Relaxed structures: P63/mmc V2GaC(0001) on F-43m ZnS(111)A

7 cells of V2GaC(0001) on 4 of ZnS(111)A, with [1-540] along [10-1]; the film is strained by −1.4% and −1.4% in the plane and +1.1% along its normal. The learned potential PET-MAD placed the film on the substrate, for up to three pairs of terminations. DFT then relaxed up to 6 Å on each side of the interface, with the rest of the substrate held and the rest of the film rigid, and the same atoms of each slab alone.

The interface (14 C, 14 Ga, 32 S, 28 V and 32 Zn atoms), relaxed in r2SCAN+rVV10:
120
Lattice="7.595 0 0 -3.7975 6.5775 0 0 0 50.4" pbc="T T F"
Zn -0.002 6.574 7.275
S 3.798 4.388 8.008
S 1.969 1.057 8.093
S 5.622 1.058 8.085
S 0.003 4.468 8.106
Zn -0.002 2.191 8.676
Zn 3.796 2.352 8.988
Zn -2.036 5.405 8.993
Zn 2.04 5.409 8.991
S 0 2.194 11.084
S 3.797 2.2 11.287
S -1.904 5.479 11.293
S 1.905 5.481 11.289
Zn 0.001 0.033 12.003
Zn 3.798 0.003 12.009
Zn -1.873 3.274 12.002
Zn 1.873 3.276 12.001
S 0 0 14.328
S 3.798 0 14.328
S -1.899 3.289 14.328
S 1.899 3.289 14.328
Zn 1.899 1.096 15.103
Zn 5.696 1.096 15.103
Zn 0 4.385 15.103
Zn 3.797 4.385 15.103
S 1.899 1.096 17.429
S 5.696 1.096 17.429
S 0 4.385 17.429
S 3.797 4.385 17.429
Zn 0 2.192 18.204
Zn 3.797 2.192 18.204
Zn -1.899 5.481 18.204
Zn 1.899 5.481 18.204
S 0 2.192 20.529
S 3.797 2.192 20.529
S -1.899 5.481 20.529
S 1.899 5.481 20.529
Zn 0 0 21.305
Zn 3.798 0 21.305
Zn -1.899 3.289 21.305
Zn 1.899 3.289 21.305
S 0 0 23.63
S 3.798 0 23.63
S -1.899 3.289 23.63
S 1.899 3.289 23.63
Zn 1.899 1.096 24.405
Zn 5.696 1.096 24.405
Zn 0 4.385 24.405
Zn 3.797 4.385 24.405
S 1.895 0.989 26.656
S 5.685 1.09 26.712
S 3.767 4.505 26.752
S -0.023 4.439 26.907
Zn 3.735 2.236 27.155
Zn 0.043 2.194 27.404
Zn 1.901 5.535 27.743
Zn -1.981 5.452 27.854
S 3.677 2.413 29.424
S 0.249 1.219 29.481
Zn 3.489 0.368 30.346
Zn 5.879 2.029 30.306
Zn 1.537 2.93 30.276
S 1.937 5.494 30.405
S -2.027 4.947 30.472
V 0.463 1.492 32.229
V 3.746 5.229 32.186
V 5.324 0.448 32.322
V 3.225 2.35 32.273
V 1.031 4.309 32.333
V -1.705 3.421 32.364
V -1.223 6.089 32.42
C 6.988 0.2 33.345
C 2.649 3.954 33.348
C 2.078 1.154 33.378
C 4.817 2.075 33.398
C -0.068 3.021 33.391
C -2.287 4.894 33.524
C 0.452 5.831 33.468
V 3.711 0.847 34.537
V 6.435 1.752 34.5
V 1.553 2.704 34.51
V 4.228 3.637 34.531
V 2.116 5.517 34.528
V -2.82 6.488 34.526
V -0.602 4.563 34.578
Ga 5.354 0.512 36.633
Ga 0.458 1.466 36.635
Ga 3.16 2.393 36.642
Ga -1.716 3.31 36.64
Ga 1.029 4.266 36.643
Ga 3.728 5.215 36.64
Ga -1.166 6.159 36.64
V 3.717 0.827 38.737
V 6.429 1.767 38.737
V 1.547 2.707 38.737
V 4.259 3.646 38.737
V -0.623 4.586 38.737
V 2.089 5.526 38.737
V -2.793 6.465 38.737
C 6.971 0.201 39.859
C 2.089 1.14 39.859
C 4.801 2.08 39.859
C -0.081 3.02 39.859
C 2.631 3.959 39.859
C -2.251 4.899 39.859
C 0.461 5.839 39.859
V 5.346 0.513 40.976
V 0.464 1.453 40.976
V 3.176 2.392 40.976
V -1.706 3.332 40.976
V 1.006 4.272 40.976
V 3.719 5.211 40.976
V -1.164 6.151 40.976
Ga 3.723 0.828 43.082
Ga 6.435 1.768 43.082
Ga 1.553 2.708 43.082
Ga 4.265 3.647 43.082
Ga -0.617 4.587 43.082
Ga 2.095 5.526 43.082
Ga -2.787 6.466 43.082

The strained slab of P63/mmc V2GaC(0001) alone (14 C, 14 Ga and 28 V atoms), relaxed in r2SCAN+rVV10:
56
Lattice="7.595 0 0 -3.7975 6.5775 0 0 0 24" pbc="T T F"
V 0.834 0.326 6.643
V 3.547 1.266 6.643
V 6.259 2.205 6.643
V 1.377 3.145 6.643
V 4.089 4.085 6.643
V -0.793 5.024 6.643
V 1.919 5.964 6.643
C 2.463 0.012 7.688
C 5.176 0.952 7.688
C 0.293 1.892 7.688
C 3.006 2.831 7.688
C -1.877 3.771 7.688
C 0.836 4.711 7.688
C 3.548 5.65 7.688
V 6.805 0.639 8.83
V 1.922 1.578 8.83
V 4.635 2.518 8.83
V -0.248 3.458 8.83
V 2.465 4.397 8.83
V -2.418 5.337 8.83
V 0.295 6.277 8.83
Ga 0.838 0.326 10.943
Ga 3.55 1.266 10.943
Ga 6.263 2.205 10.943
Ga 1.38 3.145 10.943
Ga 4.093 4.085 10.943
Ga -0.79 5.024 10.943
Ga 1.923 5.964 10.943
V 6.804 0.64 13.036
V 1.922 1.579 13.036
V 4.635 2.519 13.036
V -0.248 3.459 13.036
V 2.465 4.398 13.036
V -2.418 5.338 13.036
V 0.295 6.278 13.036
C 2.464 0.013 14.158
C 5.177 0.953 14.158
C 0.294 1.893 14.158
C 3.007 2.832 14.158
C -1.876 3.772 14.158
C 0.837 4.712 14.158
C 3.549 5.651 14.158
V 0.839 0.326 15.275
V 3.551 1.265 15.275
V 6.264 2.205 15.275
V 1.382 3.145 15.275
V 4.094 4.084 15.275
V -0.789 5.024 15.275
V 1.924 5.963 15.275
Ga 6.811 0.641 17.38
Ga 1.928 1.58 17.38
Ga 4.641 2.52 17.38
Ga -0.242 3.46 17.38
Ga 2.471 4.399 17.38
Ga -2.412 5.339 17.38
Ga 0.301 6.279 17.38

The interface (14 C, 14 Ga, 32 S, 28 V and 32 Zn atoms), relaxed in r2SCAN+rVV10:
120
Lattice="7.595 0 0 -3.7975 6.5775 0 0 0 50.4" pbc="T T F"
S 1.9 1.062 7.09
S -0.032 4.409 7.093
S 3.834 4.409 7.091
Zn 0.385 2.419 8.024
Zn 3.415 2.419 8.022
Zn 1.9 5.043 8.023
Zn -1.897 5.488 7.965
S -0.017 2.185 10.288
S 3.81 2.186 10.287
S -1.898 5.483 10.31
S 1.898 5.5 10.287
Zn -1.901 3.311 11.067
Zn 1.896 3.291 11.079
Zn -3.78 6.568 11.067
Zn -0.018 6.57 11.066
S 0 0 13.396
S 3.798 0 13.396
S -1.899 3.289 13.396
S 1.899 3.289 13.396
Zn 1.899 1.096 14.171
Zn 5.696 1.096 14.171
Zn 0 4.385 14.171
Zn 3.797 4.385 14.171
S 1.899 1.096 16.496
S 5.696 1.096 16.496
S 0 4.385 16.496
S 3.797 4.385 16.496
Zn 0 2.192 17.271
Zn 3.797 2.192 17.271
Zn -1.899 5.481 17.271
Zn 1.899 5.481 17.271
S 0 2.192 19.597
S 3.797 2.192 19.597
S -1.899 5.481 19.597
S 1.899 5.481 19.597
Zn 0 0 20.372
Zn 3.798 0 20.372
Zn -1.899 3.289 20.372
Zn 1.899 3.289 20.372
S 0 0 22.698
S 3.798 0 22.698
S -1.899 3.289 22.698
S 1.899 3.289 22.698
Zn 1.899 1.096 23.473
Zn 5.696 1.096 23.473
Zn 0 4.385 23.473
Zn 3.797 4.385 23.473
S 1.891 1.106 25.821
S 5.678 1.059 25.755
S -0.005 4.39 25.812
S 3.825 4.414 25.812
Zn -0.061 2.179 26.535
Zn 3.83 2.203 26.53
Zn 1.905 5.479 26.582
Zn -1.874 5.497 26.678
S -0.224 2.132 28.839
S 3.936 2.214 28.826
S 1.891 5.429 28.948
S -1.856 5.539 29.018
Zn 1.828 3.151 29.138
Zn 3.905 0.026 29.977
Zn -1.899 3.42 30.026
Zn 3.736 6.484 29.993
S 1.878 1.577 30.988
V 3.54 1.241 32.53
V 6.251 2.221 32.502
V 4.116 4.107 32.5
V -0.802 4.972 32.481
V 1.945 5.957 32.46
V 0.799 0.331 32.572
V 1.403 3.129 32.56
C 5.21 0.934 33.577
C 0.289 1.902 33.629
C 3.024 2.834 33.607
C -1.881 3.763 33.605
C 0.817 4.74 33.572
C 3.53 5.619 33.623
C -1.333 6.57 33.595
V 6.802 0.627 34.732
V 4.644 2.502 34.716
V -0.247 3.471 34.721
V 2.447 4.399 34.719
V -2.421 5.328 34.724
V 0.301 6.282 34.709
V 1.933 1.575 34.753
Ga 0.841 0.315 36.839
Ga 3.562 1.266 36.839
Ga 6.264 2.203 36.834
Ga 1.373 3.142 36.84
Ga 4.092 4.074 36.832
Ga -0.789 5.027 36.832
Ga 1.921 5.957 36.837
V 6.804 0.636 38.933
V 1.922 1.575 38.933
V 4.635 2.515 38.933
V -0.248 3.455 38.933
V 2.465 4.394 38.933
V -2.418 5.334 38.933
V 0.295 6.274 38.933
C 2.464 0.009 40.055
C 5.177 0.949 40.055
C 0.294 1.889 40.055
C 3.007 2.828 40.055
C -1.876 3.768 40.055
C 0.837 4.707 40.055
C 3.549 5.647 40.055
V 0.839 0.322 41.172
V 3.552 1.261 41.172
V 6.264 2.201 41.172
V 1.382 3.141 41.172
V 4.094 4.08 41.172
V -0.788 5.02 41.172
V 1.924 5.959 41.172
Ga 6.811 0.637 43.277
Ga 1.928 1.577 43.277
Ga 4.641 2.516 43.277
Ga -0.242 3.456 43.277
Ga 2.471 4.395 43.277
Ga -2.412 5.335 43.277
Ga 0.301 6.275 43.277

The interface (14 C, 14 Ga, 32 S, 28 V and 32 Zn atoms), relaxed in r2SCAN+rVV10:
120
Lattice="7.595 0 0 -3.7975 6.5775 0 0 0 50.4" pbc="T T F"
S 1.9 1.062 7.117
S -0.032 4.409 7.119
S 3.834 4.409 7.118
Zn 3.415 2.419 8.049
Zn 1.9 5.043 8.049
Zn -1.897 5.488 7.992
Zn 0.385 2.419 8.051
S -0.017 2.185 10.315
S 3.81 2.186 10.313
S -1.898 5.483 10.337
S 1.898 5.5 10.314
Zn -1.901 3.311 11.093
Zn 1.896 3.291 11.105
Zn -3.78 6.568 11.094
Zn -0.018 6.57 11.093
S 0 0 13.422
S 3.798 0 13.422
S -1.899 3.289 13.422
S 1.899 3.289 13.422
Zn 1.899 1.096 14.197
Zn 5.696 1.096 14.197
Zn 0 4.385 14.197
Zn 3.797 4.385 14.197
S 1.899 1.096 16.523
S 5.696 1.096 16.523
S 0 4.385 16.523
S 3.797 4.385 16.523
Zn 0 2.192 17.298
Zn 3.797 2.192 17.298
Zn -1.899 5.481 17.298
Zn 1.899 5.481 17.298
S 0 2.192 19.623
S 3.797 2.192 19.623
S -1.899 5.481 19.623
S 1.899 5.481 19.623
Zn 0 0 20.399
Zn 3.798 0 20.399
Zn -1.899 3.289 20.399
Zn 1.899 3.289 20.399
S 0 0 22.724
S 3.798 0 22.724
S -1.899 3.289 22.724
S 1.899 3.289 22.724
Zn 1.899 1.096 23.499
Zn 5.696 1.096 23.499
Zn 0 4.385 23.499
Zn 3.797 4.385 23.499
S 1.912 1.098 25.834
S 5.693 1.094 25.783
S -0.007 4.367 25.834
S 3.783 4.395 25.834
Zn -0.024 2.156 26.588
Zn 3.834 2.19 26.589
Zn -1.901 5.479 26.615
Zn 1.876 5.514 26.588
S -0.053 2.074 28.913
S 3.912 2.207 28.914
S -1.904 5.478 28.93
S 1.816 5.574 28.913
Zn 1.891 3.285 29.08
Zn 3.668 0.062 29.924
Zn -1.788 3.36 29.923
Zn 3.796 6.433 29.923
S 1.885 3.286 31.419
Ga 3.001 0.186 32.425
Ga -1.361 3.87 32.425
Ga 4.015 5.806 32.423
Ga 5.683 1.093 32.569
Ga 0.635 1.8 32.637
Ga 3.8 2.947 32.636
Ga 1.22 5.114 32.634
V 1.37 0.458 34.642
V 4.591 4.26 34.641
V -0.311 5.147 34.641
V 4.055 1.41 34.672
V -0.829 2.347 34.673
V 1.882 3.289 34.694
V 2.423 6.106 34.671
C -0.277 0.783 35.771
C 2.43 1.72 35.779
C 5.134 2.669 35.772
C 0.253 3.599 35.779
C 2.97 4.544 35.779
C -1.913 5.48 35.785
C 0.796 6.412 35.771
V 2.973 0.156 36.89
V 5.683 1.094 36.902
V 0.802 2.029 36.895
V 3.517 2.979 36.895
V -1.37 3.912 36.892
V 1.337 4.854 36.896
V 4.054 5.795 36.89
Ga 1.342 0.468 38.992
Ga 4.055 1.408 38.992
Ga -0.828 2.348 38.992
Ga 1.885 3.287 38.992
Ga 4.597 4.227 38.992
Ga -0.285 5.167 38.992
Ga 2.427 6.106 38.992
V 2.968 0.156 41.105
V 5.68 1.095 41.105
V 0.798 2.035 41.105
V 3.51 2.975 41.105
V -1.372 3.914 41.105
V 1.34 4.854 41.105
V 4.053 5.794 41.105
C -0.288 0.783 42.227
C 2.424 1.723 42.227
C 5.137 2.662 42.227
C 0.254 3.602 42.227
C 2.967 4.542 42.227
C -1.916 5.481 42.227
C 0.797 6.421 42.227
V 1.337 0.467 43.295
V 4.049 1.407 43.295
V -0.833 2.347 43.295
V 1.879 3.286 43.295
V 4.592 4.226 43.295
V -0.291 5.166 43.295
V 2.422 6.105 43.295

The strained slab of P63/mmc V2GaC(0001) alone (14 C, 14 Ga and 28 V atoms), relaxed in r2SCAN+rVV10:
56
Lattice="7.595 0 0 -3.7975 6.5775 0 0 0 24" pbc="T T F"
Ga 2.969 0.151 6.626
Ga 5.681 1.091 6.626
Ga 0.799 2.03 6.626
Ga 3.512 2.97 6.626
Ga -1.37 3.91 6.626
Ga 1.342 4.849 6.626
Ga 4.054 5.789 6.626
V 1.339 0.465 8.741
V 4.051 1.405 8.741
V -0.831 2.344 8.741
V 1.881 3.284 8.741
V 4.594 4.224 8.741
V -0.289 5.163 8.741
V 2.424 6.103 8.741
C -0.288 0.778 9.862
C 2.424 1.718 9.862
C 5.137 2.658 9.862
C 0.254 3.597 9.862
C 2.967 4.537 9.862
C -1.915 5.476 9.862
C 0.797 6.416 9.862
V 2.968 0.152 10.981
V 5.68 1.091 10.981
V 0.798 2.031 10.981
V 3.51 2.971 10.981
V -1.372 3.91 10.981
V 1.341 4.85 10.981
V 4.053 5.789 10.981
Ga 1.34 0.465 13.074
Ga 4.052 1.405 13.074
Ga -0.83 2.344 13.074
Ga 1.882 3.284 13.074
Ga 4.595 4.223 13.074
Ga -0.288 5.163 13.074
Ga 2.425 6.103 13.074
V 2.965 0.152 15.187
V 5.678 1.092 15.187
V 0.795 2.032 15.187
V 3.508 2.971 15.187
V -1.375 3.911 15.187
V 1.338 4.851 15.187
V 4.05 5.79 15.187
C -0.291 0.78 16.31
C 2.422 1.719 16.31
C 5.134 2.659 16.31
C 0.252 3.599 16.31
C 2.964 4.538 16.31
C -1.918 5.478 16.31
C 0.794 6.418 16.31
V 1.334 0.464 17.377
V 4.047 1.404 17.377
V -0.836 2.343 17.377
V 1.877 3.283 17.377
V 4.589 4.222 17.377
V -0.293 5.162 17.377
V 2.419 6.102 17.377
